Relaxed surfaces of CoAsO4 (I41md)

Miller indices refer to the conventional cell with roughly a = 6.1 Å, c = 5.7 Å. A slab's termination, or an adsorbate's site, needn't be the most stable one. Unless it was free, the lattice is the bulk crystal's, which may come from another functional.

A (110) slab (4 As, 4 Co and 16 O atoms), relaxed in r2SCAN+U:
24
Lattice="5.1926 0 0 -2.0894 4.7537 0 0 0 22.2183" pbc="T T F"
O 1.414 0.769 6.94
O 2.99 3.277 6.981
Co 1.591 2.372 7.887
As -1.903 4.725 7.871
O -0.04 1.662 8.549
O 1.59 4.132 8.632
O 2.602 1.655 9.248
O -0.942 4.088 9.255
As 2.689 0.019 10.025
Co -1.025 2.351 10.007
O 4.126 0.682 10.822
O 0.521 3.116 10.822
O 1.566 0.739 11.413
O 3.081 3.059 11.413
As 1.644 2.396 12.21
Co -2.07 4.727 12.229
O 0.103 1.711 12.98
O 1.558 4.031 12.988
O 2.634 1.754 13.603
O -1.084 4.038 13.687
Co 0.546 4.748 14.348
As -0.859 2.347 14.364
O 4.035 0.899 15.254
O 0.368 3.146 15.296

A (110) slab (4 As, 4 Co and 16 O atoms, net moment 8 μB), relaxed in r2SCAN+U:
24
Lattice="5.1926 0 0 -2.0894 4.7537 0 0 0 22.2183" pbc="T T F"
O 2.941 3.478 6.809
O 1.405 0.714 6.884
Co 1.756 2.315 7.635
As 0.133 0.027 7.901
O -0.128 1.684 8.43
O 1.594 4.126 8.605
O -0.959 4.09 9.219
O 2.582 1.62 9.285
Co 4.159 2.322 9.989
As 0.62 4.749 10.018
O 4.167 0.647 10.799
O 0.534 3.093 10.78
O 3.122 3.023 11.435
O 1.579 0.716 11.452
As 1.667 2.371 12.219
Co 3.115 4.698 12.246
O 0.087 1.712 13.015
O 1.538 3.996 12.95
O 2.639 1.747 13.631
O -1.17 4.057 13.802
As -0.913 2.399 14.334
Co 0.712 4.684 14.606
O 3.991 1.093 15.422
O 0.352 3.087 15.358

A (110) slab with H added as an adsorbate (4 As, 4 Co, 1 H and 16 O atoms, net moment 5 μB), relaxed in r2SCAN+U with the first 8 atoms held:
25
Lattice="5.1926 0 0 -2.0894 4.7537 0 0 0 22.2183" pbc="T T F"
O 1.367 0.782 5.597
O 2.966 3.316 5.638
Co 1.548 2.409 6.527
As -1.913 4.732 6.581
O -0.06 1.656 7.23
O 1.595 4.141 7.324
O 2.631 1.621 8.002
O -0.938 4.087 7.962
Co -1.013 2.33 8.742
As 2.709 0.021 8.765
O 4.178 0.646 9.541
O 0.549 3.109 9.532
O 1.6 0.738 10.219
O 3.136 3.015 10.179
As 1.672 2.394 10.964
Co 3.118 4.703 10.978
O 1.57 3.985 11.71
O 0.113 1.71 11.791
O 2.68 1.775 12.456
O -1.172 4.056 12.476
As -0.932 2.421 13.075
Co 0.553 4.668 13.237
O 4.046 0.955 14.174
O 0.148 3.04 14.243
H 4.741 0.968 14.84

A (110) slab with H added as an adsorbate (4 As, 4 Co, 1 H and 16 O atoms, net moment 3 μB), relaxed in r2SCAN+U with the first 8 atoms held:
25
Lattice="5.1926 0 0 -2.0894 4.7537 0 0 0 22.2183" pbc="T T F"
O 1.367 0.782 5.597
O 2.966 3.316 5.638
Co 1.548 2.409 6.527
As -1.913 4.732 6.581
O -0.06 1.656 7.23
O 1.595 4.141 7.324
O 2.631 1.621 8.002
O -0.938 4.087 7.962
Co -1.009 2.329 8.739
As 2.708 0.023 8.766
O 4.184 0.637 9.534
O 0.553 3.106 9.522
O 1.601 0.741 10.214
O 3.155 3.004 10.191
As 1.67 2.408 10.953
Co 3.12 4.703 10.972
O 1.571 3.981 11.709
O 0.104 1.703 11.773
O 2.664 1.751 12.463
O -1.169 4.067 12.49
As -0.926 2.394 13.056
Co 0.437 4.731 13.254
O 3.99 0.899 14.143
O 0.17 3.071 14.181
H 4.804 0.583 14.552

A (110) slab with H added as an adsorbate (4 As, 4 Co, 1 H and 16 O atoms, net moment 5 μB), relaxed in r2SCAN+U with the first 8 atoms held:
25
Lattice="5.1926 0 0 -2.0894 4.7537 0 0 0 22.2183" pbc="T T F"
O 1.367 0.782 5.597
O 2.966 3.316 5.638
Co 1.548 2.409 6.527
As -1.913 4.732 6.581
O -0.06 1.656 7.23
O 1.595 4.141 7.324
O 2.631 1.621 8.002
O -0.938 4.087 7.962
Co -1.008 2.333 8.744
As 2.711 0.016 8.762
O 4.19 0.642 9.524
O 0.564 3.105 9.513
O 1.612 0.734 10.241
O 3.157 3.012 10.211
As 1.687 2.395 10.987
Co 3.101 4.725 10.969
O 0.082 1.749 11.746
O 1.533 3.995 11.687
O 2.645 1.777 12.543
O -1.261 4.09 12.549
As -0.878 2.137 13.226
H -1.911 4.469 13.232
Co 0.544 4.626 13.292
O 4.3 0.624 14.009
O 0.079 3.014 14.283

A (110) slab with H added as an adsorbate (4 As, 4 Co, 1 H and 16 O atoms, net moment 3 μB), relaxed in r2SCAN+U with the first 8 atoms held:
25
Lattice="5.1926 0 0 -2.0894 4.7537 0 0 0 22.2183" pbc="T T F"
O 1.367 0.782 5.597
O 2.966 3.316 5.638
Co 1.548 2.409 6.527
As -1.913 4.732 6.581
O -0.06 1.656 7.23
O 1.595 4.141 7.324
O 2.631 1.621 8.002
O -0.938 4.087 7.962
Co -1.006 2.334 8.74
As 2.71 0.018 8.764
O 4.197 0.635 9.517
O 0.565 3.104 9.508
O 1.611 0.738 10.234
O 3.168 3.007 10.217
As 1.685 2.404 10.981
Co 3.103 4.728 10.96
O 0.07 1.745 11.732
O 1.543 4.001 11.681
O 2.635 1.75 12.524
O -1.267 4.114 12.58
As -0.872 2.137 13.211
H -1.954 4.461 13.239
Co 0.446 4.693 13.278
O 4.21 0.63 14.011
O 0.174 3.038 14.19

A (110) slab with H added as an adsorbate (4 As, 4 Co, 1 H and 16 O atoms, net moment 7 μB), relaxed in r2SCAN+U with the first 8 atoms held:
25
Lattice="5.1926 0 0 -2.0894 4.7537 0 0 0 22.2183" pbc="T T F"
O 1.367 0.782 5.597
O 2.966 3.316 5.638
Co 1.548 2.409 6.527
As -1.913 4.732 6.581
O -0.06 1.656 7.23
O 1.595 4.141 7.324
O 2.631 1.621 8.002
O -0.938 4.087 7.962
As 2.708 0.024 8.754
Co 4.165 2.311 8.756
O 4.168 0.634 9.531
O 0.552 3.112 9.592
O 1.657 0.711 10.206
O 3.134 2.951 10.218
As 1.675 2.328 10.917
Co -2.056 4.718 11.023
O 0.126 1.781 11.847
O 1.519 3.918 11.928
O 2.636 1.793 12.466
H 1.981 3.581 12.721
O -1.178 4.07 12.75
As -0.784 2.403 13.242
Co 2.473 0.173 13.449
O 4.008 1.041 14.214
O 0.403 3.214 14.261

A (110) slab with H added as an adsorbate (4 As, 4 Co, 1 H and 16 O atoms, net moment 5 μB), relaxed in r2SCAN+U with the first 8 atoms held:
25
Lattice="5.1926 0 0 -2.0894 4.7537 0 0 0 22.2183" pbc="T T F"
O 1.367 0.782 5.597
O 2.966 3.316 5.638
Co 1.548 2.409 6.527
As -1.913 4.732 6.581
O -0.06 1.656 7.23
O 1.595 4.141 7.324
O 2.631 1.621 8.002
O -0.938 4.087 7.962
As 2.702 0.017 8.761
Co -1.017 2.338 8.751
O 0.554 3.115 9.538
O 4.153 0.658 9.563
O 1.558 0.714 10.173
O 3.114 3.065 10.162
As 1.693 2.343 10.943
Co 3.101 4.737 11.013
O 1.523 4.026 11.715
O 0.07 1.781 11.752
O 2.626 1.82 12.337
O -1.25 4.162 12.641
H 1.565 3.796 12.687
As -0.776 2.539 13.176
Co 2.266 0.471 13.706
O 0.556 3.278 14.006
O 3.95 1.351 14.28

A (110) slab with H added as an adsorbate (4 As, 4 Co, 1 H and 16 O atoms, net moment 7 μB), relaxed in r2SCAN+U with the first 8 atoms held:
25
Lattice="5.1926 0 0 -2.0894 4.7537 0 0 0 22.2183" pbc="T T F"
O 1.367 0.782 5.597
O 2.966 3.316 5.638
Co 1.548 2.409 6.527
As -1.913 4.732 6.581
O -0.06 1.656 7.23
O 1.595 4.141 7.324
O 2.631 1.621 8.002
O -0.938 4.087 7.962
Co -1.012 2.329 8.742
As 2.715 0.014 8.761
O 4.155 0.668 9.552
O 0.553 3.118 9.557
O 1.587 0.736 10.228
O 3.151 3.024 10.175
As 1.722 2.386 11.002
Co -2.03 4.707 11.033
O 1.621 3.992 11.762
O 0.158 1.734 11.852
O 2.736 1.744 12.362
O -1.105 4.002 12.79
As -0.886 2.346 13.171
Co 2.757 0.001 13.357
O 0.604 2.911 14.194
O 3.993 1.17 14.346
H 0.488 2.575 15.09

A (110) slab with H added as an adsorbate (4 As, 4 Co, 1 H and 16 O atoms, net moment 5 μB), relaxed in r2SCAN+U with the first 8 atoms held:
25
Lattice="5.1926 0 0 -2.0894 4.7537 0 0 0 22.2183" pbc="T T F"
O 1.367 0.782 5.597
O 2.966 3.316 5.638
Co 1.548 2.409 6.527
As -1.913 4.732 6.581
O -0.06 1.656 7.23
O 1.595 4.141 7.324
O 2.631 1.621 8.002
O -0.938 4.087 7.962
Co -1.01 2.33 8.738
As 2.709 0.022 8.767
O 4.184 0.642 9.535
O 0.551 3.107 9.523
O 1.602 0.74 10.223
O 3.145 3.011 10.18
As 1.673 2.405 10.957
Co 3.116 4.702 10.975
O 1.562 3.988 11.701
O 0.115 1.704 11.784
O 2.68 1.779 12.464
O -1.178 4.049 12.472
As -0.929 2.41 13.051
Co 0.525 4.68 13.308
O 4.061 0.951 14.175
O 0.133 3.019 14.24
H -0.39 0.939 14.789

A (110) slab with H added as an adsorbate (4 As, 4 Co, 1 H and 16 O atoms, net moment 7 μB), relaxed in r2SCAN+U with the first 8 atoms held:
25
Lattice="5.1926 0 0 -2.0894 4.7537 0 0 0 22.2183" pbc="T T F"
O 1.367 0.782 5.597
O 2.966 3.316 5.638
Co 1.548 2.409 6.527
As -1.913 4.732 6.581
O -0.06 1.656 7.23
O 1.595 4.141 7.324
O 2.631 1.621 8.002
O -0.938 4.087 7.962
Co -1.013 2.323 8.744
As 2.707 0.023 8.759
O 4.188 0.652 9.54
O 0.549 3.131 9.544
O 1.618 0.779 10.244
O 3.15 2.973 10.163
Co 0.028 0.004 10.991
As 1.694 2.438 10.961
O 1.595 4.02 11.733
O 0.164 1.843 11.849
O 2.725 1.847 12.507
O -1.13 4.15 12.493
As -0.893 2.502 13.105
Co 0.595 4.751 13.259
O 4.116 1.014 14.192
O 0.131 3.174 14.301
H -0.352 0.97 14.825

A (110) slab with H added as an adsorbate (4 As, 4 Co, 1 H and 16 O atoms, net moment 5 μB), relaxed in r2SCAN+U with the first 8 atoms held:
25
Lattice="5.1926 0 0 -2.0894 4.7537 0 0 0 22.2183" pbc="T T F"
O 1.367 0.782 5.597
O 2.966 3.316 5.638
Co 1.548 2.409 6.527
As -1.913 4.732 6.581
O -0.06 1.656 7.23
O 1.595 4.141 7.324
O 2.631 1.621 8.002
O -0.938 4.087 7.962
Co -1.011 2.333 8.738
As 2.702 0.025 8.77
O 0.545 3.108 9.53
O 4.172 0.648 9.555
O 1.576 0.732 10.186
O 3.131 3.034 10.153
As 1.671 2.399 10.942
Co 3.125 4.697 10.992
O 1.567 3.988 11.713
O 0.108 1.698 11.787
O 2.663 1.761 12.317
O -1.142 4.009 12.594
As -0.955 2.35 13.066
Co 2.695 0.022 13.267
O 0.462 2.973 14.131
O 3.945 1.178 14.259
H 0.325 2.611 15.013

A (110) slab (4 As, 4 Co and 16 O atoms, net moment 4 μB), relaxed in r2SCAN+U with the first 8 atoms held:
24
Lattice="5.1926 0 0 -2.0894 4.7537 0 0 0 22.2183" pbc="T T F"
O 1.367 0.782 5.597
O 2.966 3.316 5.638
Co 1.548 2.409 6.527
As -1.913 4.732 6.581
O -0.06 1.656 7.23
O 1.595 4.141 7.324
O 2.631 1.621 8.002
O -0.938 4.087 7.962
Co -1.013 2.331 8.742
As 2.705 0.024 8.766
O 4.177 0.643 9.545
O 0.549 3.11 9.531
O 1.594 0.733 10.19
O 3.135 3.018 10.177
As 1.66 2.401 10.953
Co -2.055 4.707 10.978
O 1.587 3.997 11.719
O 0.106 1.711 11.757
O 2.639 1.764 12.394
O -1.11 4.037 12.497
As -0.872 2.352 13.139
Co 2.591 0.029 13.193
O 4.008 0.937 14.082
O 0.32 3.154 14.122
